Relaxed surfaces of TiO2 (Pbcn)

Miller indices refer to the conventional cell with roughly a = 4.5 Å, b = 5.5 Å, c = 4.9 Å. A slab's termination, or an adsorbate's site, needn't be the most stable one. Unless it was free, the lattice is the bulk crystal's, which may come from another functional.

A (111) slab with NH3 added as an adsorbate (H3NO24Ti12), relaxed in r2SCAN with the first 12 atoms held:
40
Lattice="6.679 0 0 3.0934 6.4412 0 0 0 22.841" pbc="T T F"
O 3.234 5.808 6.184
O 5.254 3.786 6.536
O 7.372 5.561 6.527
O 2.283 3.334 7.031
Ti 7.004 3.893 7.12
Ti 5.552 0.31 7.196
O 6.988 1.786 7.189
Ti 3.805 4.54 7.294
Ti 2.081 1.535 7.76
O 4.04 1.447 7.939
O 5.066 6.061 8.163
O 9.117 5.804 8.638
O 6.857 4.063 8.953
O 4.244 3.856 9.211
O 2.06 2.069 9.49
Ti 4.107 2.161 9.769
Ti 5.537 5.368 9.806
O 5.89 1.697 10.09
O 3.893 0.01 10.258
Ti 7.297 2.856 10.537
Ti 8.814 5.996 10.54
O 4.114 6.098 10.873
O 8.603 4.312 11.141
O 5.984 4.092 11.369
O 3.715 2.349 11.681
O 1.106 2.092 12.15
O 5.698 0.291 12.421
Ti 0.977 0.211 12.729
Ti 2.343 3.603 13.044
Ti 4.2 1.38 13.078
Ti 5.826 4.262 13.176
O 5.893 6.346 13.202
O 3.894 4.796 13.261
O 5.41 2.617 13.842
O 7.568 4.298 13.842
O 2.936 2.353 14.164
H 6.625 1.637 14.74
N 0.641 0.886 14.785
H 1.531 1.298 15.066
H 0.343 0.184 15.453
